Relaxed structures from a DFT study of interstitial N at the 1/2⟨111⟩ edge dislocation in Fe (Im-3m)

They can include metastable forms and reference structures, such as a clean host or a free molecule. Learned potentials proposed many of the starting structures, and made any amorphous part.

The defect in the dipole's cell (Fe414N, net moment 944.9 μB), relaxed in RPBE with the first 229 atoms held:
415
Lattice="28.8571 0 0 0.4601 24.302 -2.3368 0 0 7.0104" pbc="T T T"
Fe 3.03 15.437 -1.166
Fe 10.342 15.411 -1.198
Fe 5.468 15.49 -1.177
Fe 7.91 15.481 -1.188
Fe 2.925 19.487 -1.174
Fe 5.448 19.534 -1.18
Fe 7.968 19.529 -1.183
Fe 10.491 19.472 -1.189
Fe 2.821 23.474 -1.182
Fe 5.424 23.541 -1.181
Fe 8.023 23.536 -1.177
Fe 10.628 23.46 -1.176
Fe 2.915 5.142 -0.064
Fe 28.783 9.1 -0.054
Fe 2.311 9.251 -0.061
Fe 0.549 1.071 -0.01
Fe 11.109 1.099 -0.01
Fe 3.186 1.189 -0.013
Fe 5.828 1.248 -0.012
Fe 8.47 1.211 -0.008
Fe 16.495 4.833 -0.001
Fe 19.018 4.776 -0.006
Fe 21.538 4.771 -0.01
Fe 24.061 4.819 -0.016
Fe 13.961 4.927 0.011
Fe 26.592 4.905 -0.027
Fe 0.289 5.014 -0.045
Fe 11.392 5.044 0.03
Fe 5.758 5.228 -0.026
Fe 8.711 5.183 0.043
Fe 16.642 8.893 0.009
Fe 14.227 9.005 0.023
Fe 26.378 8.969 -0.037
Fe 11.831 9.144 0.037
Fe 9.452 9.302 0.034
Fe 4.689 9.391 -0.038
Fe 7.072 9.419 0.002
Fe 11.911 13.28 -0.021
Fe 2.25 13.361 -0.005
Fe 4.665 13.447 -0.009
Fe 9.506 13.398 -0.017
Fe 7.088 13.461 -0.014
Fe 2.163 17.444 0.007
Fe 4.634 17.507 -0.006
Fe 7.11 17.518 -0.016
Fe 9.582 17.476 -0.026
Fe 2.012 21.458 -0.012
Fe 4.582 21.529 -0.014
Fe 7.143 21.545 -0.011
Fe 9.708 21.5 -0.01
Fe 3.989 7.301 1.024
Fe 23.175 6.814 1.149
Fe 25.643 6.891 1.134
Fe 28.095 6.998 1.107
Fe 1.65 7.131 1.064
Fe 27.935 11.119 1.145
Fe 1.472 11.263 1.141
Fe 3.871 11.389 1.146
Fe 11.15 15.378 1.134
Fe 8.722 15.464 1.146
Fe 15.561 2.864 1.159
Fe 25.834 2.881 1.157
Fe 12.964 2.98 1.162
Fe 28.434 2.996 1.153
Fe 2.218 3.128 1.152
Fe 10.323 3.118 1.163
Fe 4.911 3.227 1.159
Fe 7.631 3.224 1.157
Fe 18.226 6.809 1.169
Fe 20.7 6.785 1.16
Fe 15.76 6.883 1.184
Fe 13.311 6.99 1.209
Fe 6.277 7.383 1.156
Fe 13.477 11.117 1.171
Fe 11.085 11.263 1.173
Fe 6.279 11.443 1.156
Fe 8.687 11.389 1.167
Fe 1.412 15.374 1.179
Fe 3.842 15.461 1.167
Fe 6.282 15.494 1.156
Fe 3.766 19.508 1.161
Fe 6.288 19.538 1.156
Fe 8.808 19.515 1.152
Fe 1.079 23.402 1.155
Fe 11.499 23.423 1.161
Fe 3.69 23.502 1.155
Fe 6.29 23.548 1.157
Fe 8.89 23.518 1.16
Fe 10.902 7.126 1.251
Fe 8.564 7.299 1.29
Fe 27.654 0.986 2.328
Fe 1.427 1.114 2.326
Fe 11.988 1.054 2.325
Fe 4.066 1.218 2.324
Fe 6.708 1.246 2.328
Fe 9.35 1.18 2.329
Fe 17.337 4.809 2.334
Fe 19.858 4.768 2.329
Fe 22.378 4.782 2.325
Fe 24.903 4.844 2.318
Fe 14.808 4.893 2.343
Fe 27.439 4.939 2.305
Fe 1.152 5.053 2.284
Fe 3.833 5.187 2.271
Fe 6.786 5.226 2.34
Fe 24.764 8.898 2.31
Fe 27.182 9.01 2.294
Fe 0.723 9.148 2.278
Fe 3.103 9.303 2.28
Fe 5.483 9.419 2.311
Fe 0.647 13.279 2.336
Fe 3.054 13.396 2.331
Fe 7.895 13.448 2.322
Fe 10.309 13.363 2.319
Fe 5.472 13.461 2.327
Fe 2.986 17.47 2.34
Fe 5.46 17.516 2.328
Fe 7.935 17.51 2.319
Fe 10.404 17.451 2.306
Fe 2.87 21.486 2.324
Fe 5.436 21.541 2.324
Fe 7.997 21.536 2.327
Fe 10.565 21.472 2.327
Fe 12.255 5.003 2.36
Fe 9.629 5.136 2.378
Fe 15.03 8.964 2.354
Fe 12.627 9.095 2.37
Fe 10.243 9.249 2.376
Fe 7.866 9.39 2.351
Fe 28.905 7.039 3.431
Fe 2.44 7.182 3.382
Fe 4.756 7.35 3.377
Fe 13.833 2.939 3.498
Fe 26.697 2.917 3.492
Fe 0.451 3.039 3.488
Fe 11.209 3.071 3.5
Fe 3.111 3.171 3.49
Fe 5.817 3.244 3.495
Fe 8.532 3.199 3.496
Fe 19.05 6.795 3.502
Fe 21.525 6.789 3.493
Fe 23.999 6.835 3.481
Fe 16.581 6.854 3.515
Fe 26.463 6.924 3.462
Fe 14.125 6.951 3.536
Fe 11.882 11.214 3.51
Fe 28.733 11.167 3.479
Fe 2.27 11.309 3.478
Fe 4.673 11.418 3.485
Fe 7.082 11.437 3.497
Fe 9.487 11.352 3.507
Fe 2.22 15.408 3.512
Fe 9.533 15.44 3.479
Fe 4.654 15.479 3.5
Fe 7.096 15.491 3.49
Fe 2.083 19.462 3.503
Fe 4.607 19.524 3.496
Fe 7.127 19.537 3.492
Fe 9.649 19.496 3.487
Fe 1.951 23.44 3.492
Fe 4.557 23.525 3.493
Fe 7.157 23.547 3.496
Fe 9.758 23.492 3.498
Fe 11.698 7.077 3.571
Fe 9.333 7.237 3.621
Fe 7.034 7.377 3.561
Fe 28.29 4.976 4.635
Fe 2.024 5.096 4.615
Fe 4.773 5.219 4.62
Fe 25.572 8.932 4.641
Fe 27.984 9.053 4.625
Fe 1.518 9.198 4.612
Fe 3.895 9.351 4.624
Fe 12.864 1.009 4.661
Fe 28.53 1.028 4.664
Fe 10.23 1.141 4.664
Fe 2.307 1.154 4.661
Fe 4.947 1.239 4.66
Fe 7.589 1.234 4.666
Fe 18.177 4.79 4.668
Fe 20.698 4.767 4.664
Fe 23.219 4.798 4.66
Fe 15.652 4.861 4.676
Fe 25.747 4.873 4.651
Fe 13.11 4.964 4.69
Fe 10.52 5.088 4.71
Fe 7.771 5.216 4.704
Fe 15.835 8.926 4.686
Fe 13.426 9.048 4.701
Fe 11.036 9.196 4.713
Fe 6.278 9.429 4.661
Fe 8.66 9.35 4.698
Fe 1.448 13.322 4.671
Fe 11.11 13.323 4.654
Fe 3.859 13.425 4.666
Fe 8.701 13.426 4.658
Fe 6.28 13.466 4.662
Fe 3.81 17.491 4.672
Fe 6.285 17.52 4.662
Fe 8.759 17.496 4.652
Fe 3.726 21.51 4.661
Fe 6.29 21.546 4.662
Fe 8.852 21.521 4.665
Fe 3.219 7.24 5.703
Fe 24.974 2.848 5.832
Fe 14.699 2.899 5.833
Fe 12.089 3.024 5.836
Fe 27.563 2.955 5.827
Fe 1.332 3.083 5.825
Fe 4.009 3.205 5.829
Fe 6.725 3.243 5.831
Fe 9.43 3.163 5.835
Fe 17.403 6.829 5.847
Fe 19.875 6.787 5.836
Fe 22.351 6.799 5.826
Fe 24.822 6.861 5.813
Fe 27.28 6.96 5.791
Fe 0.853 7.084 5.754
Fe 5.519 7.377 5.761
Fe 0.674 11.216 5.814
Fe 12.679 11.165 5.846
Fe 10.287 11.309 5.845
Fe 3.07 11.352 5.816
Fe 5.476 11.437 5.826
Fe 7.885 11.418 5.837
Fe 14.941 6.915 5.864
Fe 12.502 7.032 5.894
Fe 10.112 7.178 5.942
Fe 7.797 7.349 5.946
Fe 19.939 14.886 -1.238
Fe 22.332 14.853 -1.195
Fe 17.556 15.037 -1.248
Fe 15.167 15.176 -1.231
Fe 0.616 15.336 -1.153
Fe 12.763 15.3 -1.212
Fe 20.96 19.078 -1.178
Fe 18.108 19.17 -1.248
Fe 15.537 19.275 -1.225
Fe 0.39 19.405 -1.164
Fe 13.006 19.378 -1.205
Fe 18.478 23.126 -1.169
Fe 21.128 23.065 -1.173
Fe 23.774 23.102 -1.171
Fe 15.847 23.23 -1.177
Fe 26.419 23.224 -1.178
Fe 13.231 23.348 -1.179
Fe 29.056 23.36 -1.182
Fe 24.71 15.016 -1.148
Fe 27.08 15.196 -1.14
Fe 24.007 19.132 -1.135
Fe 26.681 19.289 -1.147
Fe 19.211 16.959 -0.2
Fe 21.574 16.789 -0.067
Fe 16.887 17.157 -0.115
Fe 14.482 17.278 -0.071
Fe 18.952 0.782 -0.005
Fe 21.553 0.763 -0.004
Fe 24.156 0.824 -0.003
Fe 16.346 0.861 -0.007
Fe 26.774 0.939 -0.006
Fe 13.731 0.973 -0.01
Fe 19.072 8.825 -0.006
Fe 21.514 8.809 -0.018
Fe 23.955 8.859 -0.027
Fe 21.518 12.839 -0.031
Fe 19.105 12.898 -0.038
Fe 23.928 12.919 -0.017
Fe 16.706 13.015 -0.039
Fe 14.311 13.147 -0.03
Fe 26.322 13.073 -0.003
Fe 28.711 13.23 -0.001
Fe 28.574 17.347 0.031
Fe 12.043 17.387 -0.043
Fe 20.169 21.118 0.005
Fe 22.918 21.079 -0.003
Fe 17.478 21.191 -0.018
Fe 25.619 21.206 -0.008
Fe 14.855 21.3 -0.024
Fe 28.265 21.349 -0.01
Fe 12.273 21.408 -0.017
Fe 23.832 17.012 0.105
Fe 26.169 17.211 0.071
N 20.514 18.143 0.618
Fe 20.702 10.831 1.147
Fe 23.128 10.859 1.142
Fe 25.54 10.97 1.143
Fe 20.733 14.85 1.127
Fe 18.347 14.986 1.091
Fe 15.965 15.131 1.098
Fe 13.566 15.26 1.119
Fe 16.401 19.243 1.105
Fe 18.989 19.151 1.094
Fe 13.85 19.345 1.126
Fe 11.325 19.442 1.143
Fe 18.132 2.792 1.161
Fe 20.695 2.76 1.161
Fe 23.258 2.793 1.163
Fe 18.282 10.887 1.153
Fe 15.875 10.991 1.161
Fe 23.126 14.894 1.163
Fe 25.496 15.08 1.196
Fe 27.873 15.246 1.194
Fe 22.117 19.077 1.188
Fe 24.918 19.189 1.199
Fe 27.54 19.331 1.185
Fe 1.237 19.436 1.168
Fe 19.36 23.103 1.171
Fe 22.009 23.064 1.168
Fe 24.654 23.135 1.164
Fe 16.724 23.194 1.164
Fe 14.104 23.307 1.158
Fe 27.301 23.272 1.156
Fe 20.043 16.979 2.173
Fe 17.692 17.111 2.203
Fe 17.214 0.832 2.332
Fe 19.819 0.769 2.332
Fe 22.419 0.775 2.334
Fe 14.604 0.933 2.327
Fe 25.028 0.859 2.333
Fe 19.885 8.813 2.327
Fe 22.329 8.817 2.315
Fe 17.451 8.869 2.339
Fe 19.906 12.868 2.305
Fe 22.321 12.855 2.311
Fe 17.505 12.975 2.298
Fe 24.728 12.966 2.327
Fe 15.11 13.104 2.304
Fe 27.116 13.128 2.337
Fe 12.714 13.237 2.313
Fe 15.297 17.241 2.252
Fe 12.861 17.352 2.286
Fe 18.381 21.148 2.328
Fe 21.112 21.068 2.35
Fe 23.825 21.112 2.331
Fe 15.728 21.261 2.314
Fe 26.508 21.258 2.329
Fe 13.132 21.373 2.318
Fe 29.137 21.389 2.326
Fe 22.336 16.878 2.395
Fe 24.608 17.089 2.44
Fe 26.966 17.26 2.393
Fe 0.532 17.385 2.36
Fe 19.147 14.957 3.424
Fe 16.764 15.087 3.43
Fe 14.369 15.218 3.449
Fe 17.263 19.205 3.434
Fe 16.417 2.841 3.499
Fe 18.986 2.775 3.498
Fe 21.549 2.764 3.499
Fe 24.114 2.816 3.499
Fe 21.511 10.83 3.481
Fe 19.088 10.861 3.488
Fe 23.935 10.887 3.478
Fe 16.677 10.953 3.495
Fe 26.341 11.016 3.48
Fe 14.277 11.075 3.504
Fe 21.531 14.852 3.472
Fe 23.917 14.953 3.517
Fe 26.286 15.14 3.535
Fe 11.959 15.34 3.467
Fe 28.672 15.294 3.527
Fe 19.961 19.11 3.5
Fe 23.064 19.088 3.527
Fe 25.809 19.242 3.532
Fe 14.693 19.31 3.456
Fe 12.166 19.411 3.475
Fe 28.397 19.369 3.515
Fe 20.244 23.074 3.504
Fe 22.892 23.071 3.508
Fe 17.602 23.158 3.503
Fe 25.537 23.178 3.499
Fe 14.974 23.269 3.496
Fe 28.179 23.316 3.492
Fe 12.361 23.388 3.496
Fe 20.787 16.908 4.547
Fe 18.473 17.064 4.516
Fe 23.142 8.835 4.649
Fe 18.304 12.934 4.633
Fe 20.713 12.85 4.64
Fe 23.129 12.871 4.646
Fe 15.908 13.06 4.638
Fe 13.512 13.193 4.647
Fe 16.1 17.201 4.574
Fe 13.675 17.315 4.613
Fe 11.225 17.419 4.637
Fe 18.082 0.807 4.67
Fe 20.685 0.761 4.671
Fe 23.286 0.795 4.671
Fe 15.476 0.895 4.665
Fe 25.9 0.897 4.668
Fe 18.26 8.843 4.671
Fe 20.699 8.807 4.66
Fe 25.527 13.018 4.669
Fe 27.914 13.18 4.674
Fe 27.765 17.306 4.716
Fe 1.348 17.417 4.689
Fe 21.994 21.041 4.681
Fe 19.27 21.116 4.677
Fe 16.6 21.224 4.653
Fe 24.721 21.155 4.667
Fe 13.991 21.337 4.651
Fe 27.389 21.305 4.664
Fe 1.146 21.426 4.662
Fe 11.416 21.442 4.66
Fe 23.066 16.951 4.765
Fe 25.377 17.154 4.763
Fe 17.275 2.814 5.835
Fe 19.841 2.764 5.835
Fe 22.403 2.776 5.836
Fe 19.894 10.841 5.822
Fe 22.32 10.838 5.817
Fe 17.478 10.915 5.83
Fe 24.738 10.926 5.817
Fe 15.075 11.031 5.838
Fe 27.14 11.064 5.817

The defect in the dipole's cell (Fe414N, net moment 944.1 μB), relaxed in RPBE with the first 236 atoms held:
415
Lattice="28.8571 0 0 0.4601 24.302 -2.3368 0 0 7.0104" pbc="T T T"
Fe 0.606 15.337 -1.153
Fe 3.03 15.437 -1.166
Fe 5.468 15.49 -1.177
Fe 7.91 15.481 -1.188
Fe 0.394 19.401 -1.163
Fe 2.925 19.487 -1.174
Fe 5.448 19.534 -1.18
Fe 7.968 19.529 -1.183
Fe 29.063 23.362 -1.181
Fe 2.821 23.474 -1.182
Fe 5.424 23.541 -1.181
Fe 8.023 23.536 -1.177
Fe 2.915 5.142 -0.064
Fe 28.783 9.1 -0.054
Fe 2.311 9.251 -0.061
Fe 26.78 0.944 -0.008
Fe 0.549 1.071 -0.01
Fe 3.186 1.189 -0.013
Fe 5.828 1.248 -0.012
Fe 8.47 1.211 -0.008
Fe 16.495 4.833 -0.001
Fe 19.018 4.776 -0.006
Fe 21.538 4.771 -0.01
Fe 24.061 4.819 -0.016
Fe 13.961 4.927 0.011
Fe 26.592 4.905 -0.027
Fe 0.289 5.014 -0.045
Fe 11.392 5.044 0.03
Fe 5.758 5.228 -0.026
Fe 8.711 5.183 0.043
Fe 19.075 8.824 -0.002
Fe 21.517 8.815 -0.012
Fe 16.642 8.893 0.009
Fe 23.954 8.869 -0.023
Fe 14.227 9.005 0.023
Fe 26.378 8.969 -0.037
Fe 11.831 9.144 0.037
Fe 9.452 9.302 0.034
Fe 4.689 9.391 -0.038
Fe 7.072 9.419 0.002
Fe 28.705 13.234 0.001
Fe 2.25 13.361 -0.005
Fe 4.665 13.447 -0.009
Fe 9.506 13.398 -0.017
Fe 7.088 13.461 -0.014
Fe 2.163 17.444 0.007
Fe 4.634 17.507 -0.006
Fe 7.11 17.518 -0.016
Fe 2.012 21.458 -0.012
Fe 4.582 21.529 -0.014
Fe 7.143 21.545 -0.011
Fe 3.989 7.301 1.024
Fe 23.175 6.814 1.149
Fe 25.643 6.891 1.134
Fe 28.095 6.998 1.107
Fe 1.65 7.131 1.064
Fe 27.935 11.119 1.145
Fe 1.472 11.263 1.141
Fe 3.871 11.389 1.146
Fe 8.722 15.464 1.146
Fe 25.834 2.881 1.157
Fe 28.434 2.996 1.153
Fe 2.218 3.128 1.152
Fe 10.323 3.118 1.163
Fe 4.911 3.227 1.159
Fe 7.631 3.224 1.157
Fe 18.226 6.809 1.169
Fe 20.7 6.785 1.16
Fe 15.76 6.883 1.184
Fe 13.311 6.99 1.209
Fe 6.277 7.383 1.156
Fe 25.536 10.984 1.151
Fe 11.085 11.263 1.173
Fe 6.279 11.443 1.156
Fe 8.687 11.389 1.167
Fe 1.412 15.374 1.179
Fe 3.842 15.461 1.167
Fe 6.282 15.494 1.156
Fe 1.239 19.433 1.169
Fe 3.766 19.508 1.161
Fe 6.288 19.538 1.156
Fe 8.808 19.515 1.152
Fe 1.079 23.402 1.155
Fe 3.69 23.502 1.155
Fe 6.29 23.548 1.157
Fe 8.89 23.518 1.16
Fe 10.902 7.126 1.251
Fe 8.564 7.299 1.29
Fe 27.654 0.986 2.328
Fe 1.427 1.114 2.326
Fe 4.066 1.218 2.324
Fe 6.708 1.246 2.328
Fe 9.35 1.18 2.329
Fe 17.337 4.809 2.334
Fe 19.858 4.768 2.329
Fe 22.378 4.782 2.325
Fe 24.903 4.844 2.318
Fe 14.808 4.893 2.343
Fe 27.439 4.939 2.305
Fe 1.152 5.053 2.284
Fe 3.833 5.187 2.271
Fe 6.786 5.226 2.34
Fe 19.888 8.814 2.332
Fe 22.33 8.826 2.321
Fe 17.452 8.864 2.342
Fe 24.764 8.898 2.31
Fe 27.182 9.01 2.294
Fe 0.723 9.148 2.278
Fe 3.103 9.303 2.28
Fe 5.483 9.419 2.311
Fe 27.108 13.139 2.342
Fe 0.647 13.279 2.336
Fe 3.054 13.396 2.331
Fe 7.895 13.448 2.322
Fe 10.309 13.363 2.319
Fe 5.472 13.461 2.327
Fe 2.986 17.47 2.34
Fe 5.46 17.516 2.328
Fe 7.935 17.51 2.319
Fe 29.146 21.389 2.329
Fe 2.87 21.486 2.324
Fe 5.436 21.541 2.324
Fe 7.997 21.536 2.327
Fe 12.255 5.003 2.36
Fe 9.629 5.136 2.378
Fe 15.03 8.964 2.354
Fe 12.627 9.095 2.37
Fe 10.243 9.249 2.376
Fe 7.866 9.39 2.351
Fe 0.522 17.382 2.358
Fe 28.905 7.039 3.431
Fe 2.44 7.182 3.382
Fe 4.756 7.35 3.377
Fe 26.697 2.917 3.492
Fe 0.451 3.039 3.488
Fe 11.209 3.071 3.5
Fe 3.111 3.171 3.49
Fe 5.817 3.244 3.495
Fe 8.532 3.199 3.496
Fe 19.05 6.795 3.502
Fe 21.525 6.789 3.493
Fe 23.999 6.835 3.481
Fe 16.581 6.854 3.515
Fe 26.463 6.924 3.462
Fe 14.125 6.951 3.536
Fe 26.337 11.027 3.485
Fe 11.882 11.214 3.51
Fe 28.733 11.167 3.479
Fe 2.27 11.309 3.478
Fe 4.673 11.418 3.485
Fe 7.082 11.437 3.497
Fe 9.487 11.352 3.507
Fe 28.659 15.296 3.527
Fe 2.22 15.408 3.512
Fe 9.533 15.44 3.479
Fe 4.654 15.479 3.5
Fe 7.096 15.491 3.49
Fe 2.083 19.462 3.503
Fe 4.607 19.524 3.496
Fe 7.127 19.537 3.492
Fe 28.189 23.32 3.493
Fe 1.951 23.44 3.492
Fe 4.557 23.525 3.493
Fe 7.157 23.547 3.496
Fe 9.758 23.492 3.498
Fe 11.698 7.077 3.571
Fe 9.333 7.237 3.621
Fe 7.034 7.377 3.561
Fe 28.29 4.976 4.635
Fe 2.024 5.096 4.615
Fe 4.773 5.219 4.62
Fe 25.572 8.932 4.641
Fe 27.984 9.053 4.625
Fe 1.518 9.198 4.612
Fe 3.895 9.351 4.624
Fe 28.53 1.028 4.664
Fe 10.23 1.141 4.664
Fe 2.307 1.154 4.661
Fe 4.947 1.239 4.66
Fe 7.589 1.234 4.666
Fe 18.177 4.79 4.668
Fe 20.698 4.767 4.664
Fe 23.219 4.798 4.66
Fe 15.652 4.861 4.676
Fe 25.747 4.873 4.651
Fe 13.11 4.964 4.69
Fe 10.52 5.088 4.71
Fe 7.771 5.216 4.704
Fe 18.263 8.841 4.675
Fe 20.703 8.811 4.664
Fe 23.143 8.844 4.654
Fe 15.835 8.926 4.686
Fe 13.426 9.048 4.701
Fe 11.036 9.196 4.713
Fe 6.278 9.429 4.661
Fe 8.66 9.35 4.698
Fe 27.906 13.187 4.677
Fe 1.448 13.322 4.671
Fe 3.859 13.425 4.666
Fe 8.701 13.426 4.658
Fe 6.28 13.466 4.662
Fe 1.342 17.415 4.688
Fe 3.81 17.491 4.672
Fe 6.285 17.52 4.662
Fe 8.759 17.496 4.652
Fe 1.152 21.425 4.664
Fe 3.726 21.51 4.661
Fe 6.29 21.546 4.662
Fe 8.852 21.521 4.665
Fe 3.219 7.24 5.703
Fe 24.974 2.848 5.832
Fe 12.089 3.024 5.836
Fe 27.563 2.955 5.827
Fe 1.332 3.083 5.825
Fe 4.009 3.205 5.829
Fe 6.725 3.243 5.831
Fe 9.43 3.163 5.835
Fe 17.403 6.829 5.847
Fe 19.875 6.787 5.836
Fe 22.351 6.799 5.826
Fe 24.822 6.861 5.813
Fe 27.28 6.96 5.791
Fe 0.853 7.084 5.754
Fe 5.519 7.377 5.761
Fe 24.734 10.944 5.826
Fe 27.137 11.072 5.82
Fe 0.674 11.216 5.814
Fe 12.679 11.165 5.846
Fe 10.287 11.309 5.845
Fe 3.07 11.352 5.816
Fe 5.476 11.437 5.826
Fe 7.885 11.418 5.837
Fe 14.941 6.915 5.864
Fe 12.502 7.032 5.894
Fe 10.112 7.178 5.942
Fe 7.797 7.349 5.946
Fe 19.911 14.867 -1.185
Fe 22.303 14.905 -1.155
Fe 17.534 15.02 -1.225
Fe 15.149 15.156 -1.215
Fe 12.753 15.298 -1.205
Fe 10.34 15.41 -1.196
Fe 15.534 19.261 -1.189
Fe 13.008 19.379 -1.191
Fe 10.486 19.473 -1.186
Fe 21.164 23.039 -1.185
Fe 18.528 23.061 -1.196
Fe 23.806 23.119 -1.184
Fe 15.868 23.22 -1.166
Fe 26.442 23.24 -1.183
Fe 13.238 23.348 -1.17
Fe 10.625 23.463 -1.174
Fe 24.674 15.06 -1.135
Fe 27.059 15.207 -1.14
Fe 21.449 19.035 -1.135
Fe 24.138 19.172 -1.134
Fe 26.714 19.292 -1.148
Fe 18.08 19.114 -0.995
Fe 19.168 16.931 -0.092
Fe 16.842 17.101 -0.087
Fe 14.465 17.268 -0.054
Fe 16.36 0.844 -0.013
Fe 18.965 0.753 -0.016
Fe 21.56 0.757 -0.012
Fe 24.165 0.834 -0.011
Fe 13.738 0.971 -0.007
Fe 11.107 1.102 -0.008
Fe 19.098 12.877 -0.015
Fe 21.512 12.859 -0.007
Fe 16.697 12.993 -0.021
Fe 23.917 12.954 0.002
Fe 14.304 13.137 -0.02
Fe 26.311 13.092 0.005
Fe 11.91 13.279 -0.018
Fe 28.563 17.344 0.027
Fe 12.033 17.388 -0.036
Fe 9.579 17.475 -0.025
Fe 20.287 21.042 -0.019
Fe 23.012 21.101 -0.013
Fe 17.527 21.177 0.024
Fe 25.677 21.233 -0.006
Fe 14.878 21.292 0.003
Fe 12.279 21.41 -0.007
Fe 28.287 21.354 -0.006
Fe 9.705 21.501 -0.008
Fe 21.449 16.902 0.06
Fe 23.755 17.078 0.089
Fe 26.133 17.222 0.054
Fe 18.319 14.935 1.13
Fe 15.942 15.104 1.122
Fe 13.553 15.253 1.13
Fe 11.146 15.377 1.138
Fe 19.297 19.071 1.136
Fe 13.859 19.342 1.146
Fe 11.326 19.445 1.149
Fe 19.402 23.062 1.148
Fe 22.05 23.065 1.148
Fe 18.136 2.78 1.155
Fe 20.696 2.756 1.157
Fe 23.259 2.796 1.159
Fe 15.563 2.865 1.159
Fe 12.963 2.983 1.164
Fe 20.705 10.835 1.159
Fe 18.282 10.875 1.165
Fe 23.127 10.879 1.155
Fe 15.873 10.98 1.17
Fe 13.476 11.116 1.173
Fe 20.708 14.852 1.155
Fe 23.091 14.955 1.191
Fe 25.466 15.11 1.202
Fe 27.858 15.252 1.193
Fe 22.317 19.073 1.21
Fe 16.453 19.221 1.15
Fe 25.002 19.214 1.199
Fe 27.565 19.33 1.183
Fe 16.745 23.18 1.17
Fe 24.688 23.16 1.152
Fe 14.113 23.307 1.168
Fe 27.318 23.282 1.155
Fe 11.496 23.427 1.164
Fe 17.636 17.065 2.214
Fe 17.233 0.805 2.318
Fe 19.832 0.75 2.321
Fe 22.43 0.78 2.325
Fe 14.612 0.93 2.329
Fe 25.036 0.87 2.326
Fe 11.985 1.059 2.328
Fe 17.495 12.95 2.321
Fe 19.901 12.858 2.327
Fe 22.315 12.881 2.331
Fe 24.715 12.997 2.341
Fe 15.102 13.09 2.318
Fe 12.709 13.233 2.318
Fe 19.947 16.868 2.251
Fe 15.272 17.226 2.271
Fe 12.851 17.352 2.295
Fe 10.4 17.451 2.309
Fe 18.451 21.113 2.308
Fe 21.214 21.052 2.307
Fe 23.911 21.146 2.323
Fe 15.765 21.245 2.335
Fe 26.55 21.274 2.331
Fe 13.145 21.372 2.33
Fe 10.562 21.475 2.329
Fe 22.223 16.947 2.426
Fe 24.543 17.128 2.413
Fe 26.939 17.266 2.381
Fe 20.56 18.978 3.435
Fe 16.422 2.832 3.494
Fe 18.989 2.764 3.493
Fe 21.548 2.762 3.497
Fe 24.115 2.82 3.496
Fe 13.833 2.942 3.5
Fe 21.514 10.841 3.494
Fe 16.675 10.942 3.505
Fe 19.089 10.854 3.501
Fe 23.932 10.909 3.49
Fe 14.275 11.069 3.509
Fe 19.111 14.912 3.483
Fe 21.505 14.868 3.502
Fe 23.883 15.005 3.535
Fe 16.742 15.067 3.46
Fe 14.354 15.209 3.463
Fe 26.261 15.159 3.537
Fe 11.951 15.339 3.472
Fe 23.258 19.123 3.536
Fe 17.328 19.192 3.486
Fe 14.72 19.306 3.476
Fe 25.862 19.254 3.53
Fe 12.168 19.413 3.484
Fe 28.411 19.366 3.515
Fe 9.645 19.496 3.489
Fe 20.271 23.014 3.499
Fe 17.633 23.117 3.497
Fe 22.925 23.086 3.488
Fe 25.566 23.201 3.49
Fe 14.991 23.259 3.505
Fe 12.366 23.389 3.502
N 18.957 19.011 4.417
Fe 18.449 17.094 4.566
Fe 16.073 17.183 4.595
Fe 13.661 17.314 4.624
Fe 11.218 17.421 4.642
Fe 20.691 0.743 4.664
Fe 18.096 0.78 4.659
Fe 23.296 0.804 4.663
Fe 15.484 0.889 4.666
Fe 25.908 0.907 4.664
Fe 12.862 1.014 4.666
Fe 18.297 12.916 4.658
Fe 20.707 12.852 4.665
Fe 23.117 12.914 4.672
Fe 15.901 13.045 4.653
Fe 25.513 13.043 4.679
Fe 13.507 13.186 4.655
Fe 11.11 13.322 4.656
Fe 20.718 16.839 4.686
Fe 25.337 17.177 4.739
Fe 27.75 17.306 4.709
Fe 19.355 20.957 4.666
Fe 22.117 21.067 4.654
Fe 16.615 21.208 4.685
Fe 24.798 21.191 4.665
Fe 14.005 21.333 4.667
Fe 27.42 21.313 4.669
Fe 11.419 21.444 4.666
Fe 22.989 17.019 4.768
Fe 17.279 2.803 5.83
Fe 19.842 2.755 5.831
Fe 22.402 2.775 5.833
Fe 14.699 2.903 5.836
Fe 19.897 10.84 5.835
Fe 17.479 10.906 5.839
Fe 22.321 10.856 5.829
Fe 15.074 11.024 5.844
